Relaxed surfaces of RuO2 (Pa-3)

Miller indices refer to the conventional cell with roughly a = 4.8 Å. A slab's termination, or an adsorbate's site, needn't be the most stable one. Unless it was free, the lattice is the bulk crystal's, which may come from another functional.

A (111) slab (24 O and 12 Ru atoms), relaxed in RPBE:
36
Lattice="6.9421 0 0 3.471 6.012 0 0 0 22.072" pbc="T T F"
O 4.442 0.537 7.304
O 1.715 1.897 7.304
O 4.256 3.578 7.304
O 0 0 8.038
Ru 3.471 2.004 8.104
O 6.942 4.008 8.172
Ru 7.02 1.984 8.256
Ru 5.15 4.953 8.256
Ru 8.656 5.088 8.256
O 2.738 0.379 9.21
O 5.245 2.182 9.21
O 2.43 3.451 9.21
O 7.653 1.611 10.047
O 4.511 4.591 10.047
O 8.663 5.822 10.047
O 6.942 4.008 10.89
Ru 0 0 11.036
Ru 3.471 0 11.036
Ru 1.736 3.006 11.036
Ru 5.207 3.006 11.036
O 3.471 2.004 11.181
O 1.75 0.19 12.025
O 5.903 1.421 12.025
O 2.76 4.401 12.025
O 7.983 2.561 12.862
O 5.169 3.83 12.862
O 7.675 5.633 12.862
Ru 1.757 0.924 13.816
Ru 5.263 1.059 13.816
Ru 3.393 4.028 13.816
O 3.471 2.004 13.9
O 0 0 14.034
Ru 6.942 4.008 13.968
O 6.157 2.434 14.768
O 8.698 4.115 14.768
O 5.971 5.475 14.768

A (111) slab with H added as an adsorbate (1 H, 24 O and 12 Ru atoms), relaxed in RPBE with the first 21 atoms held:
37
Lattice="6.9421 0 0 3.471 6.012 0 0 0 22.072" pbc="T T F"
O 4.442 0.537 6.054
O 1.715 1.897 6.054
O 4.256 3.578 6.054
O 0 0 6.788
Ru 3.471 2.004 6.854
O 6.942 4.008 6.922
Ru 7.02 1.984 7.006
Ru 5.15 4.953 7.006
Ru 8.656 5.088 7.006
O 2.738 0.379 7.96
O 5.245 2.182 7.96
O 2.43 3.451 7.96
O 7.653 1.611 8.797
O 4.511 4.591 8.797
O 8.663 5.822 8.797
O 6.942 4.008 9.64
Ru 0 0 9.786
Ru 3.471 0 9.786
Ru 1.736 3.006 9.786
Ru 5.207 3.006 9.786
O 3.471 2.004 9.931
O 1.749 0.191 10.778
O 5.912 1.422 10.78
O 2.77 4.4 10.782
O 7.97 2.585 11.628
O 5.201 3.821 11.647
O 7.699 5.601 11.597
Ru 5.215 0.979 12.533
Ru 1.752 0.947 12.562
O 3.487 1.979 12.615
Ru 3.413 4.021 12.572
Ru 6.993 4.103 12.688
O 6.928 0.011 12.804
O 6.005 5.516 13.531
O 8.729 4.095 13.558
O 6.071 2.506 13.73
H 6.566 2.179 14.5

A (111) slab with CO added as an adsorbate (1 C, 25 O and 12 Ru atoms), relaxed in RPBE with the first 20 atoms held:
38
Lattice="6.9421 0 0 3.471 6.012 0 0 0 22.072" pbc="T T F"
O 4.442 0.537 6.054
O 1.715 1.897 6.054
O 4.256 3.579 6.054
O 0 0 6.788
Ru 3.471 2.004 6.854
O 6.942 4.008 6.922
Ru 7.02 1.984 7.006
Ru 5.15 4.953 7.006
Ru 8.656 5.087 7.006
O 2.738 0.379 7.96
O 5.244 2.182 7.96
O 2.43 3.451 7.96
O 7.653 1.611 8.798
O 4.511 4.591 8.798
O 8.663 5.822 8.798
O 6.942 4.008 9.64
Ru 0 0 9.786
Ru 3.471 0 9.786
Ru 1.736 3.006 9.786
Ru 5.207 3.006 9.786
O 3.472 2.007 9.932
O 1.755 0.192 10.757
O 5.905 1.424 10.771
O 2.756 4.408 10.768
O 7.985 2.579 11.632
O 5.17 3.855 11.593
O 7.664 5.642 11.614
Ru 5.245 1.08 12.559
O 3.51 2.051 12.635
Ru 3.4 4.057 12.553
Ru 1.748 0.968 12.722
Ru 6.938 4.032 12.702
O 6.914 0.008 12.792
O 6.121 2.462 13.504
O 8.695 4.145 13.507
O 5.987 5.405 13.575
C 1.519 1.598 14.518
O 1.422 1.827 15.643

A (111) slab with CO added as an adsorbate (1 C, 25 O and 12 Ru atoms), relaxed in RPBE with the first 20 atoms held:
38
Lattice="6.9421 0 0 3.471 6.012 0 0 0 22.072" pbc="T T F"
O 4.442 0.537 6.054
O 1.715 1.897 6.054
O 4.256 3.579 6.054
O 0 0 6.788
Ru 3.471 2.004 6.854
O 6.942 4.008 6.922
Ru 7.02 1.984 7.006
Ru 5.15 4.953 7.006
Ru 8.656 5.087 7.006
O 2.738 0.379 7.96
O 5.244 2.182 7.96
O 2.43 3.451 7.96
O 7.653 1.611 8.798
O 4.511 4.591 8.798
O 8.663 5.822 8.798
O 6.942 4.008 9.64
Ru 0 0 9.786
Ru 3.471 0 9.786
Ru 1.736 3.006 9.786
Ru 5.207 3.006 9.786
O 3.476 2 9.937
O 1.736 0.175 10.774
O 5.885 1.406 10.772
O 2.794 4.413 10.766
O 7.955 2.559 11.578
O 5.205 3.797 11.638
O 7.613 5.605 11.664
Ru 1.668 1.011 12.529
Ru 5.221 1.035 12.56
O 3.408 1.973 12.711
Ru 6.989 3.867 12.652
Ru 3.396 4.002 12.696
O 6.904 0.041 12.764
O 6.154 2.363 13.529
O 8.652 4.05 13.567
O 5.785 5.32 13.819
C 4.76 4.568 14.163
O 4.359 4.148 15.218
